Relaxed structures: P63/mcm Nb5N6(10-10) on I41md NbAs(001)

2 cells of Nb5N6(10-10) on 9 of NbAs(001), with [0001] along [010]; the film is strained by −0.2% and −0.4% in the plane and +0.4% along its normal. The learned potential PET-MAD placed the film on the substrate, for up to three pairs of terminations. DFT then relaxed up to 6 Å on each side of the interface, with the rest of the substrate held and the rest of the film rigid, and the same atoms of each slab alone.

The interface (36 As, 72 N and 96 Nb atoms), relaxed in r2SCAN+rVV10:
204
Lattice="10.3606 0 0 0 10.3606 0 0 0 38.4" pbc="T T F"
As 1.724 1.72 7.374
As 5.178 1.72 7.374
As 8.631 1.72 7.374
As 1.724 5.173 7.374
As 5.178 5.173 7.374
As 8.631 5.173 7.374
As 1.724 8.627 7.374
As 5.178 8.627 7.374
As 8.631 8.627 7.374
Nb 0 3.447 8.298
Nb 3.454 3.447 8.298
Nb 6.907 3.447 8.298
Nb 0 6.901 8.298
Nb 3.454 6.901 8.298
Nb 6.907 6.901 8.298
Nb 0 10.354 8.298
Nb 3.454 10.354 8.298
Nb 6.907 10.354 8.298
As 0.001 1.72 10.297
As 3.454 1.72 10.297
As 6.908 1.72 10.297
As 0.001 5.173 10.297
As 3.454 5.173 10.297
As 6.908 5.173 10.297
As 0.001 8.627 10.297
As 3.454 8.627 10.297
As 6.908 8.627 10.297
Nb 1.728 3.448 11.27
Nb 5.182 3.448 11.27
Nb 8.635 3.448 11.27
Nb 1.728 6.902 11.27
Nb 5.182 6.902 11.27
Nb 8.635 6.902 11.27
Nb 1.728 10.355 11.27
Nb 5.182 10.355 11.27
Nb 8.635 10.355 11.27
As 3.44 0.001 13.223
As 3.445 3.446 13.236
As 0.009 3.492 13.238
As 6.9 3.457 13.243
As 3.464 6.891 13.243
As 6.919 6.903 13.236
As 10.354 6.856 13.238
As 6.923 10.348 13.224
As 0.001 10.355 13.213
Nb 5.171 1.701 14.188
Nb 8.659 1.749 14.155
Nb 1.698 1.758 14.204
Nb 5.182 5.174 14.187
Nb 1.705 8.599 14.153
Nb 5.192 8.648 14.188
Nb 8.666 8.591 14.204
Nb 1.746 5.162 14.258
Nb 8.618 5.186 14.259
As 8.611 0.04 16.066
As 1.754 10.307 16.063
As 4.966 3.364 16.168
As 8.739 3.46 16.205
As 1.627 6.889 16.205
As 5.397 6.984 16.166
As 5.181 10.356 16.19
As 1.739 3.523 16.364
As 8.627 6.827 16.364
Nb 6.925 1.78 16.866
Nb 3.439 8.57 16.868
Nb 6.749 5.001 17.017
Nb 3.615 5.348 17.018
Nb 0.065 1.586 17.058
Nb 10.303 8.762 17.061
Nb 3.315 1.601 17.324
Nb 7.043 8.745 17.317
Nb 0.003 5.174 17.489
N 1.379 1.158 18.965
N 9.002 9.195 18.977
Nb 5.341 2.673 19.075
N 6.457 4.376 19.149
Nb 5.03 7.673 19.075
Nb 7.774 0.664 19.172
N 4.026 0.925 19.204
N 3.916 5.97 19.151
N 6.348 9.421 19.201
Nb 2.603 9.681 19.175
Nb 2.56 4.417 19.298
N 9.212 4.356 19.287
Nb 7.811 5.93 19.296
N 1.162 5.992 19.287
Nb 10.301 2.674 19.455
Nb 0.073 7.673 19.459
Nb 0.01 10.356 20.292
N 6.447 1.697 20.6
N 9.014 1.677 20.643
N 3.929 8.65 20.602
N 1.362 8.669 20.645
Nb 5.189 10.353 20.607
Nb 2.639 1.801 20.681
Nb 7.755 3.414 20.693
N 3.944 3.466 20.666
Nb 5.187 5.173 20.702
Nb 2.619 6.932 20.695
N 6.428 6.881 20.665
Nb 7.734 8.546 20.68
N 1.286 3.46 20.773
N 9.086 6.885 20.772
Nb 0.007 5.173 20.911
N 1.262 0.798 22.115
N 9.114 9.549 22.113
N 3.923 0.837 22.18
Nb 7.763 0.89 22.183
Nb 2.623 4.284 22.233
N 6.436 4.308 22.198
N 9.042 4.292 22.244
N 3.937 6.038 22.198
N 1.332 6.054 22.247
Nb 7.751 6.061 22.232
Nb 2.612 9.456 22.186
N 6.451 9.51 22.18
Nb 0.006 10.352 23.528
Nb 5.187 10.354 23.642
Nb 2.599 1.738 23.654
N 6.438 1.697 23.723
N 9.114 1.692 23.713
Nb 7.765 3.411 23.664
N 1.268 3.468 23.742
N 3.934 3.461 23.735
Nb 0.006 5.173 23.691
Nb 5.186 5.173 23.657
Nb 2.61 6.934 23.667
N 6.44 6.886 23.733
N 9.108 6.878 23.738
N 3.937 8.649 23.725
Nb 7.777 8.608 23.651
N 1.263 8.655 23.716
Nb 7.779 0.842 25.238
N 1.272 0.875 25.168
N 3.923 0.873 25.173
Nb 0.007 2.582 25.196
Nb 5.186 2.583 25.196
Nb 2.597 4.324 25.243
N 6.453 4.292 25.163
N 9.102 4.29 25.169
Nb 7.779 6.022 25.238
N 1.272 6.056 25.168
N 3.923 6.053 25.173
Nb 0.007 7.763 25.196
Nb 5.186 7.763 25.196
Nb 2.597 9.504 25.243
N 6.453 9.472 25.163
N 9.102 9.47 25.169
Nb 2.598 1.696 26.691
N 6.45 1.741 26.706
N 9.107 1.733 26.705
N 1.268 3.427 26.707
N 3.927 3.431 26.707
Nb 7.778 3.471 26.687
Nb 2.598 6.876 26.691
N 6.45 6.921 26.706
N 9.107 6.913 26.705
N 1.268 8.607 26.707
N 3.927 8.611 26.707
Nb 7.778 8.651 26.687
Nb 7.777 0.809 28.162
N 1.284 0.912 28.245
N 3.91 0.908 28.246
Nb 0.006 2.583 28.16
Nb 5.184 2.587 28.163
N 6.465 4.255 28.244
N 9.089 4.256 28.243
Nb 2.596 4.356 28.165
Nb 7.777 5.99 28.162
N 1.284 6.092 28.245
N 3.91 6.089 28.246
Nb 0.006 7.763 28.16
Nb 5.184 7.767 28.163
N 6.465 9.435 28.244
N 9.089 9.436 28.243
Nb 2.596 9.537 28.165
Nb 2.598 1.748 29.739
N 6.467 1.686 29.708
N 9.088 1.686 29.708
Nb 7.78 3.418 29.738
N 1.287 3.479 29.713
N 3.908 3.478 29.713
Nb 2.598 6.928 29.739
N 6.467 6.866 29.708
N 9.088 6.866 29.708
Nb 7.78 8.598 29.738
N 1.287 8.66 29.713
N 3.908 8.659 29.713
Nb 0.013 5.171 29.858
Nb 5.186 5.174 29.858
Nb 0.013 10.351 29.858
Nb 5.186 10.354 29.858
Nb 7.78 0.687 31.088
N 1.292 0.751 31.112
N 3.903 0.753 31.112
N 6.472 4.417 31.108
N 9.083 4.413 31.108
Nb 2.599 4.478 31.094
N 1.292 5.932 31.112
N 3.903 5.933 31.112
Nb 7.78 5.867 31.088
N 6.472 9.597 31.108
N 9.083 9.593 31.108
Nb 2.599 9.658 31.094

The strained slab of P63/mcm Nb5N6(10-10) alone (72 N and 60 Nb atoms), relaxed in r2SCAN+rVV10:
132
Lattice="10.3606 0 0 0 10.3606 0 0 0 25.6" pbc="T T F"
N 1.213 0.968 6.791
N 3.962 0.971 6.785
N 6.393 4.247 6.786
N 9.143 4.25 6.789
N 3.962 6.149 6.787
N 1.213 6.151 6.789
N 6.393 9.43 6.789
N 9.143 9.427 6.786
Nb 7.772 0.589 6.939
Nb 2.584 4.627 6.941
Nb 7.761 5.77 6.939
Nb 2.595 9.807 6.941
Nb 5.176 2.609 6.98
Nb 10.359 2.609 6.974
Nb 5.176 7.789 6.972
Nb 10.359 7.789 6.982
Nb 5.175 0.018 8.292
Nb 10.357 0.019 8.293
N 6.442 1.738 8.334
N 9.095 1.738 8.335
Nb 2.587 1.814 8.339
Nb 7.769 3.402 8.337
N 1.259 3.477 8.338
N 3.912 3.479 8.337
Nb 5.178 5.199 8.292
Nb 10.359 5.198 8.293
N 6.439 6.92 8.336
N 9.093 6.917 8.334
Nb 2.589 6.995 8.339
Nb 7.766 8.582 8.337
N 1.262 8.659 8.336
N 3.915 8.658 8.339
N 1.258 0.861 9.849
N 3.916 0.863 9.848
N 6.437 4.356 9.848
N 9.097 4.355 9.847
N 1.257 6.042 9.849
N 3.916 6.042 9.848
N 6.438 9.537 9.847
N 9.097 9.534 9.847
Nb 7.768 0.914 9.881
Nb 2.586 4.302 9.883
Nb 7.766 6.094 9.881
Nb 2.588 9.483 9.883
Nb 5.176 0.019 11.325
Nb 10.357 0.017 11.325
Nb 2.588 1.769 11.316
Nb 7.768 3.447 11.313
Nb 5.176 5.199 11.325
Nb 10.356 5.198 11.325
Nb 2.588 6.949 11.316
Nb 7.768 8.627 11.313
N 6.432 1.726 11.386
N 9.103 1.725 11.385
N 1.252 3.491 11.389
N 3.921 3.491 11.388
N 6.432 6.906 11.386
N 9.102 6.906 11.385
N 1.253 8.671 11.388
N 3.922 8.672 11.388
N 1.262 0.901 12.829
N 3.912 0.898 12.834
N 6.442 4.317 12.824
N 9.092 4.315 12.83
N 1.262 6.081 12.829
N 3.912 6.078 12.834
N 6.442 9.497 12.824
N 9.092 9.496 12.83
Nb 7.768 0.867 12.898
Nb 5.176 2.608 12.857
Nb 10.357 2.608 12.857
Nb 2.587 4.349 12.904
Nb 7.768 6.047 12.898
Nb 5.176 7.788 12.857
Nb 10.357 7.788 12.857
Nb 2.587 9.529 12.904
Nb 7.768 3.496 14.348
Nb 7.768 8.676 14.348
Nb 2.588 1.721 14.352
N 6.44 1.766 14.367
N 9.097 1.758 14.366
N 1.258 3.452 14.368
N 3.917 3.457 14.368
Nb 2.588 6.902 14.352
N 6.44 6.946 14.367
N 9.097 6.939 14.366
N 1.258 8.633 14.368
N 3.917 8.637 14.368
Nb 7.767 0.835 15.823
Nb 5.173 2.612 15.824
Nb 10.357 2.608 15.82
Nb 2.586 4.382 15.826
Nb 7.767 6.015 15.823
Nb 5.173 7.792 15.824
Nb 10.357 7.788 15.82
Nb 2.586 9.562 15.826
N 1.273 0.937 15.906
N 3.9 0.934 15.907
N 6.454 4.28 15.905
N 9.079 4.281 15.904
N 1.273 6.117 15.906
N 3.9 6.114 15.907
N 6.454 9.461 15.905
N 9.079 9.462 15.904
N 6.457 1.711 17.369
N 9.078 1.711 17.369
Nb 2.587 1.773 17.4
Nb 7.769 3.443 17.398
N 1.276 3.505 17.374
N 3.897 3.504 17.374
N 6.457 6.891 17.369
N 9.078 6.891 17.369
Nb 2.587 6.954 17.4
Nb 7.769 8.624 17.398
N 1.276 8.685 17.374
N 3.897 8.684 17.374
Nb 0.003 0.016 17.518
Nb 5.176 0.019 17.519
Nb 0.003 5.197 17.518
Nb 5.176 5.199 17.519
Nb 7.769 0.712 18.749
Nb 7.769 5.893 18.749
N 1.281 0.777 18.773
N 3.893 0.778 18.773
N 6.462 4.442 18.768
N 9.073 4.438 18.768
Nb 2.589 4.503 18.755
N 1.281 5.957 18.773
N 3.893 5.958 18.773
N 6.462 9.623 18.768
N 9.073 9.618 18.768
Nb 2.589 9.683 18.755

The interface (36 As, 72 N and 96 Nb atoms), relaxed in r2SCAN+rVV10:
204
Lattice="10.3606 0 0 0 10.3606 0 0 0 38.4" pbc="T T F"
As 1.724 1.72 7.458
As 5.178 1.72 7.458
As 8.631 1.72 7.458
As 1.724 5.173 7.458
As 5.178 5.173 7.458
As 8.631 5.173 7.458
As 1.724 8.627 7.458
As 5.178 8.627 7.458
As 8.631 8.627 7.458
Nb 0 3.447 8.382
Nb 3.454 3.447 8.382
Nb 6.907 3.447 8.382
Nb 0 6.901 8.382
Nb 3.454 6.901 8.382
Nb 6.907 6.901 8.382
Nb 0 10.354 8.382
Nb 3.454 10.354 8.382
Nb 6.907 10.354 8.382
As 0.001 1.72 10.381
As 3.454 1.72 10.381
As 6.908 1.72 10.381
As 0.001 5.173 10.381
As 3.454 5.173 10.381
As 6.908 5.173 10.381
As 0.001 8.627 10.381
As 3.454 8.627 10.381
As 6.908 8.627 10.381
Nb 1.728 3.448 11.354
Nb 5.182 3.448 11.354
Nb 8.635 3.448 11.354
Nb 1.728 6.902 11.354
Nb 5.182 6.902 11.354
Nb 8.635 6.902 11.354
Nb 1.728 10.355 11.354
Nb 5.182 10.355 11.354
Nb 8.635 10.355 11.354
As 3.455 3.415 13.312
As 6.918 3.44 13.322
As 10.352 3.44 13.321
As 6.933 6.907 13.311
As 10.337 6.907 13.311
As 3.455 6.953 13.315
As 3.455 10.343 13.331
As 0.013 10.357 13.326
As 6.897 10.357 13.326
Nb 1.715 5.197 14.226
Nb 5.194 5.197 14.227
Nb 1.735 1.684 14.336
Nb 5.174 1.684 14.337
Nb 8.635 1.73 14.283
Nb 8.635 5.165 14.326
Nb 8.635 8.626 14.295
Nb 1.711 8.652 14.329
Nb 5.199 8.652 14.33
As 8.636 0.008 16.158
As 1.557 3.485 16.187
As 5.352 3.485 16.187
As 1.499 6.934 16.231
As 5.41 6.934 16.232
As 8.635 6.991 16.334
As 8.636 3.291 16.385
As 1.966 10.235 16.453
As 4.942 10.235 16.454
Nb 3.454 5.179 16.631
Nb 0.129 1.569 17.202
Nb 6.783 1.568 17.2
Nb 7.042 5.163 17.235
Nb 10.229 5.165 17.236
Nb 3.454 2.097 17.262
Nb 7.023 8.834 17.408
Nb 10.247 8.833 17.409
Nb 3.454 8.015 17.597
N 7.214 0.181 18.843
N 10.053 0.181 18.845
N 2.097 1.853 18.874
N 4.809 1.853 18.875
Nb 3.453 0.14 19.073
Nb 8.633 1.892 19.147
N 7.264 5.393 19.149
Nb 3.453 5.516 19.107
Nb 8.633 7.062 19.094
N 2.142 7.234 19.081
N 4.764 7.234 19.082
N 10.003 5.393 19.15
Nb 0.87 1.149 20.282
Nb 6.038 1.149 20.282
Nb 8.633 9.674 20.327
Nb 3.453 2.882 20.373
Nb 0.951 6.357 20.418
Nb 5.956 6.357 20.418
Nb 8.633 4.512 20.516
N 2.12 4.588 20.513
N 4.786 4.588 20.514
N 7.295 7.999 20.52
N 9.972 7.999 20.52
Nb 3.453 8.094 20.541
N 4.803 9.791 20.55
N 7.292 2.83 20.562
N 9.975 2.829 20.562
N 2.103 9.791 20.55
N 7.316 0.21 21.904
N 9.951 0.21 21.904
N 2.143 2.024 21.898
N 4.764 2.024 21.898
Nb 3.453 0.296 22.043
Nb 8.633 1.921 22.05
Nb 0.861 3.701 21.964
Nb 6.046 3.7 21.963
N 7.306 5.396 21.979
N 9.961 5.396 21.979
N 2.123 7.191 22
N 4.783 7.191 22
Nb 0.813 8.92 21.972
Nb 6.093 8.92 21.972
Nb 3.453 5.449 22.059
Nb 8.633 7.12 22.054
Nb 3.453 2.797 23.483
N 7.292 2.867 23.499
N 9.975 2.866 23.498
N 2.123 4.523 23.503
N 4.783 4.523 23.502
Nb 8.633 4.603 23.504
Nb 3.453 7.989 23.513
N 7.301 8.06 23.504
N 9.967 8.059 23.503
N 2.115 9.722 23.506
N 4.791 9.722 23.505
Nb 8.633 9.785 23.487
N 7.309 0.236 25.036
N 9.959 0.235 25.03
Nb 3.454 0.268 24.964
N 2.129 2 25.036
N 4.779 1.997 25.03
Nb 8.635 1.965 24.959
Nb 0.862 3.707 25.006
Nb 6.042 3.707 25.005
Nb 3.454 5.448 24.964
N 7.309 5.417 25.036
N 9.959 5.415 25.03
Nb 8.635 7.146 24.959
N 2.129 7.18 25.036
N 4.779 7.177 25.03
Nb 0.862 8.888 25.006
Nb 6.042 8.888 25.005
Nb 0.86 1.115 26.504
Nb 6.041 1.115 26.503
N 7.311 2.823 26.465
N 9.958 2.825 26.471
Nb 3.454 2.87 26.539
Nb 8.634 4.544 26.535
N 2.131 4.591 26.471
N 4.777 4.587 26.474
Nb 0.86 6.295 26.504
Nb 6.041 6.295 26.503
Nb 3.454 8.05 26.539
N 7.311 8.003 26.465
N 9.958 8.005 26.471
Nb 8.634 9.724 26.535
N 2.131 9.771 26.471
N 4.777 9.767 26.474
Nb 3.455 0.225 27.979
N 7.312 0.289 27.989
N 9.957 0.282 27.989
N 2.131 1.947 27.99
N 4.778 1.952 27.991
Nb 8.634 2.01 27.974
Nb 3.455 5.405 27.979
N 7.312 5.469 27.989
N 9.957 5.462 27.989
N 2.131 7.128 27.99
N 4.778 7.133 27.991
Nb 8.634 7.19 27.974
Nb 0.864 1.121 29.529
Nb 6.038 1.122 29.532
Nb 3.457 2.881 29.494
Nb 8.634 4.53 29.491
Nb 0.864 6.302 29.529
Nb 6.038 6.302 29.532
Nb 3.457 8.061 29.494
Nb 8.634 9.711 29.491
N 7.31 2.822 29.568
N 9.956 2.824 29.561
N 2.132 4.594 29.568
N 4.779 4.589 29.56
N 7.31 8.002 29.568
N 9.956 8.005 29.561
N 2.132 9.775 29.568
N 4.779 9.769 29.56
Nb 0.865 3.707 30.813
Nb 6.041 3.711 30.821
Nb 0.865 8.888 30.813
Nb 6.041 8.891 30.821
Nb 3.459 0.546 30.935
Nb 8.635 1.686 30.932
Nb 3.459 5.726 30.935
Nb 8.635 6.866 30.932
N 7.252 0.175 31.026
N 10.019 0.171 31.032
N 2.068 2.06 31.031
N 4.839 2.062 31.036
N 7.252 5.355 31.026
N 10.019 5.351 31.032
N 2.068 7.24 31.031
N 4.839 7.242 31.036

The strained slab of P63/mcm Nb5N6(10-10) alone (72 N and 60 Nb atoms), relaxed in r2SCAN+rVV10:
132
Lattice="10.3606 0 0 0 10.3606 0 0 0 25.6" pbc="T T F"
N 7.341 0.33 6.838
N 9.922 0.33 6.838
N 2.16 1.884 6.839
N 4.742 1.884 6.839
N 7.341 5.51 6.838
N 9.922 5.511 6.838
N 2.16 7.065 6.839
N 4.742 7.065 6.839
Nb 3.451 0.374 6.859
Nb 8.631 1.841 6.858
Nb 3.451 5.554 6.859
Nb 8.631 7.022 6.858
Nb 0.861 1.107 8.082
Nb 6.042 1.107 8.082
Nb 0.861 6.287 8.082
Nb 6.042 6.288 8.082
N 7.29 2.816 8.249
N 9.973 2.816 8.249
Nb 3.451 2.882 8.194
Nb 8.632 4.513 8.194
N 7.29 7.997 8.249
N 9.973 7.997 8.249
Nb 3.451 8.062 8.194
Nb 8.632 9.693 8.194
N 2.11 4.579 8.251
N 4.792 4.579 8.251
N 2.11 9.759 8.251
N 4.792 9.759 8.251
N 7.321 0.202 9.712
N 9.943 0.202 9.711
N 2.141 2.012 9.712
N 4.762 2.012 9.712
Nb 0.861 3.697 9.674
Nb 6.042 3.697 9.674
N 7.321 5.383 9.712
N 9.943 5.383 9.711
N 2.141 7.193 9.712
N 4.762 7.193 9.712
Nb 0.861 8.877 9.674
Nb 6.042 8.878 9.674
Nb 3.451 0.282 9.785
Nb 8.632 1.932 9.784
Nb 3.451 5.463 9.785
Nb 8.632 7.112 9.784
Nb 3.451 2.801 11.238
N 7.292 2.87 11.239
N 9.972 2.869 11.239
N 2.111 4.526 11.241
N 4.791 4.526 11.24
Nb 8.632 4.593 11.236
Nb 3.451 7.981 11.238
N 7.292 8.05 11.239
N 9.972 8.049 11.239
N 2.111 9.706 11.241
N 4.791 9.707 11.24
Nb 8.632 9.774 11.236
Nb 3.452 0.258 12.703
Nb 8.633 1.956 12.698
Nb 0.86 3.698 12.745
Nb 6.04 3.698 12.745
Nb 3.452 5.439 12.703
Nb 8.633 7.136 12.698
Nb 0.86 8.878 12.745
Nb 6.04 8.878 12.745
N 7.306 0.227 12.775
N 9.957 0.225 12.769
N 2.127 1.99 12.776
N 4.777 1.987 12.77
N 7.306 5.407 12.775
N 9.957 5.405 12.769
N 2.127 7.171 12.776
N 4.777 7.167 12.77
Nb 0.858 1.105 14.243
Nb 6.039 1.105 14.242
N 7.309 2.813 14.205
N 9.956 2.815 14.21
N 2.129 4.581 14.211
N 4.775 4.577 14.214
Nb 0.858 6.285 14.243
Nb 6.039 6.285 14.242
N 7.309 7.994 14.205
N 9.956 7.996 14.21
N 2.129 9.761 14.211
N 4.775 9.758 14.214
Nb 3.452 2.86 14.278
Nb 8.633 4.534 14.275
Nb 3.452 8.04 14.278
Nb 8.633 9.715 14.275
Nb 3.453 0.215 15.719
N 7.31 0.279 15.728
N 9.955 0.272 15.729
N 2.129 1.938 15.73
N 4.776 1.943 15.731
Nb 8.632 2 15.713
Nb 3.453 5.395 15.719
N 7.31 5.46 15.728
N 9.955 5.452 15.729
N 2.129 7.118 15.73
N 4.776 7.123 15.731
Nb 8.632 7.181 15.713
Nb 3.455 2.871 17.233
Nb 8.633 4.521 17.231
Nb 3.455 8.052 17.233
Nb 8.633 9.701 17.231
Nb 0.862 1.112 17.268
Nb 6.036 1.112 17.271
N 7.308 2.812 17.308
N 9.954 2.815 17.301
N 2.13 4.585 17.307
N 4.777 4.579 17.299
Nb 0.862 6.292 17.268
Nb 6.036 6.292 17.271
N 7.308 7.993 17.308
N 9.954 7.995 17.301
N 2.13 9.765 17.307
N 4.777 9.76 17.299
Nb 0.863 3.697 18.553
Nb 6.039 3.701 18.56
Nb 0.863 8.878 18.553
Nb 6.039 8.881 18.56
Nb 3.457 0.536 18.675
Nb 8.633 1.677 18.672
Nb 3.457 5.716 18.675
Nb 8.633 6.857 18.672
N 7.25 0.165 18.766
N 10.017 0.161 18.771
N 2.067 2.05 18.77
N 4.837 2.052 18.776
N 7.25 5.346 18.766
N 10.017 5.341 18.771
N 2.067 7.231 18.77
N 4.837 7.233 18.776

The interface (36 As, 72 N and 96 Nb atoms), relaxed in r2SCAN+rVV10:
204
Lattice="10.3606 0 0 0 10.3606 0 0 0 38.4" pbc="T T F"
As 1.724 1.72 6.929
As 5.178 1.72 6.929
As 8.631 1.72 6.929
As 1.724 5.173 6.929
As 5.178 5.173 6.929
As 8.631 5.173 6.929
As 1.724 8.627 6.929
As 5.178 8.627 6.929
As 8.631 8.627 6.929
Nb 0 3.447 7.853
Nb 3.454 3.447 7.853
Nb 6.907 3.447 7.853
Nb 0 6.901 7.853
Nb 3.454 6.901 7.853
Nb 6.907 6.901 7.853
Nb 0 10.354 7.853
Nb 3.454 10.354 7.853
Nb 6.907 10.354 7.853
As 0.001 1.72 9.853
As 3.454 1.72 9.853
As 6.908 1.72 9.853
As 0.001 5.173 9.853
As 3.454 5.173 9.853
As 6.908 5.173 9.853
As 0.001 8.627 9.853
As 3.454 8.627 9.853
As 6.908 8.627 9.853
Nb 1.728 3.448 10.825
Nb 5.182 3.448 10.825
Nb 8.635 3.448 10.825
Nb 1.728 6.902 10.825
Nb 5.182 6.902 10.825
Nb 8.635 6.902 10.825
Nb 1.728 10.355 10.825
Nb 5.182 10.355 10.825
Nb 8.635 10.355 10.825
As 3.472 0.013 12.796
As 6.907 0.024 12.816
As 10.344 0.022 12.775
As 3.47 3.435 12.793
As 6.907 3.435 12.809
As 10.352 3.431 12.771
As 0.005 6.922 12.77
As 3.457 6.913 12.781
As 6.894 6.924 12.828
Nb 1.709 1.715 13.722
Nb 1.724 5.128 13.734
Nb 8.664 5.16 13.739
Nb 1.722 8.701 13.738
Nb 5.172 1.726 13.828
Nb 8.662 1.726 13.802
Nb 5.159 5.158 13.796
Nb 5.163 8.671 13.813
Nb 8.655 8.682 13.77
As 1.752 6.916 15.524
As 8.794 6.912 15.641
As 1.574 0.188 15.804
As 1.597 3.241 15.769
As 8.705 3.531 15.78
As 5.016 6.925 15.813
As 5.285 0.113 15.948
As 5.319 3.317 15.892
As 8.656 10.343 15.856
Nb 3.352 4.905 16.401
Nb 6.917 5.237 16.399
Nb 6.949 8.598 16.509
Nb 3.313 8.855 16.457
Nb 0.206 5.249 16.691
Nb 10.162 1.734 16.835
Nb 0.172 8.561 16.772
Nb 3.487 1.712 16.891
Nb 6.991 1.403 17.904
N 1.98 5.393 18.015
N 1.978 8.281 18.053
Nb 3.626 6.834 18.244
N 7.077 5.44 18.297
Nb 8.742 6.789 18.268
N 7.07 8.078 18.372
Nb 8.068 9.561 19.281
N 6.32 2.862 19.45
Nb 1.038 6.783 19.436
N 6.247 0.237 19.53
Nb 4.615 1.643 19.513
Nb 2.662 4.151 19.545
Nb 9.867 1.58 19.591
N 1.091 2.935 19.554
Nb 7.92 4.179 19.603
N 9.696 5.419 19.595
N 9.682 8.144 19.599
N 1.118 0.247 19.665
N 4.491 5.43 19.671
Nb 6.175 6.75 19.661
N 4.521 8.113 19.7
Nb 2.692 9.392 19.658
N 3.727 0.303 20.977
N 8.86 0.258 21.036
N 3.657 2.906 20.997
N 8.865 2.885 21.041
Nb 5.375 4.101 20.974
N 1.887 5.447 21.021
Nb 5.483 9.332 21.027
Nb 1.986 1.61 21.112
Nb 7.16 1.572 21.073
Nb 0.168 4.172 21.07
N 7.103 5.415 21.088
N 1.893 8.098 21.05
N 7.109 8.115 21.068
Nb 0.131 9.364 21.075
Nb 3.628 6.76 21.163
Nb 8.817 6.779 21.159
N 1.027 0.263 22.594
N 6.219 0.276 22.572
Nb 4.484 1.591 22.574
Nb 9.66 1.585 22.589
N 1.032 2.915 22.589
N 6.213 2.913 22.569
N 4.572 5.409 22.585
N 9.734 5.446 22.598
Nb 1.107 6.767 22.579
Nb 6.288 6.751 22.609
N 4.575 8.11 22.585
N 9.729 8.093 22.603
Nb 1.95 1.589 24.043
Nb 7.13 1.589 24.043
Nb 3.647 6.77 24.038
Nb 8.827 6.77 24.038
N 3.682 0.264 24.116
N 8.862 0.264 24.116
N 3.678 2.914 24.11
N 8.859 2.914 24.11
Nb 0.209 4.177 24.084
Nb 5.389 4.177 24.084
N 1.918 5.444 24.115
N 7.098 5.444 24.115
N 1.916 8.094 24.109
N 7.097 8.094 24.109
Nb 0.209 9.358 24.085
Nb 5.389 9.358 24.085
N 1.091 0.264 25.557
N 6.271 0.264 25.557
Nb 4.539 1.589 25.632
Nb 9.72 1.589 25.632
N 1.088 2.914 25.563
N 6.269 2.914 25.563
Nb 2.798 4.178 25.586
Nb 7.978 4.178 25.586
N 4.507 5.444 25.553
N 9.687 5.444 25.553
Nb 1.057 6.77 25.627
Nb 6.238 6.77 25.627
N 4.506 8.094 25.558
N 9.686 8.094 25.558
Nb 2.798 9.359 25.585
Nb 7.978 9.359 25.585
N 3.631 0.274 27.078
N 8.811 0.274 27.078
Nb 1.896 1.589 27.075
Nb 7.077 1.589 27.075
N 3.634 2.904 27.078
N 8.814 2.904 27.078
N 1.975 5.435 27.093
N 7.155 5.435 27.093
Nb 3.691 6.77 27.066
Nb 8.872 6.77 27.066
N 1.966 8.104 27.093
N 7.147 8.104 27.093
N 1.102 0.258 28.646
N 6.283 0.258 28.646
Nb 4.518 1.589 28.557
Nb 9.698 1.589 28.557
N 1.1 2.915 28.647
N 6.28 2.915 28.647
Nb 2.87 4.201 28.593
Nb 8.05 4.201 28.593
Nb 1.013 6.77 28.582
Nb 6.194 6.77 28.582
Nb 2.867 9.328 28.586
Nb 8.048 9.328 28.586
N 4.486 5.493 28.674
N 9.666 5.493 28.674
N 4.489 8.044 28.673
N 9.669 8.044 28.673
Nb 0.375 4.117 30.045
Nb 5.555 4.117 30.045
Nb 3.434 6.77 30.033
Nb 8.614 6.77 30.033
Nb 0.376 9.422 30.043
Nb 5.556 9.422 30.043
N 3.694 0.256 30.105
N 8.874 0.256 30.105
N 3.692 2.918 30.111
N 8.872 2.918 30.111
N 1.921 5.41 30.064
N 7.101 5.41 30.064
N 1.921 8.128 30.072
N 7.101 8.128 30.072
Nb 1.958 1.586 30.154
Nb 7.138 1.586 30.154
N 0.91 0.227 31.531
N 6.09 0.227 31.531
Nb 4.694 1.588 31.486
Nb 9.875 1.588 31.486
N 0.901 2.95 31.536
N 6.081 2.95 31.536
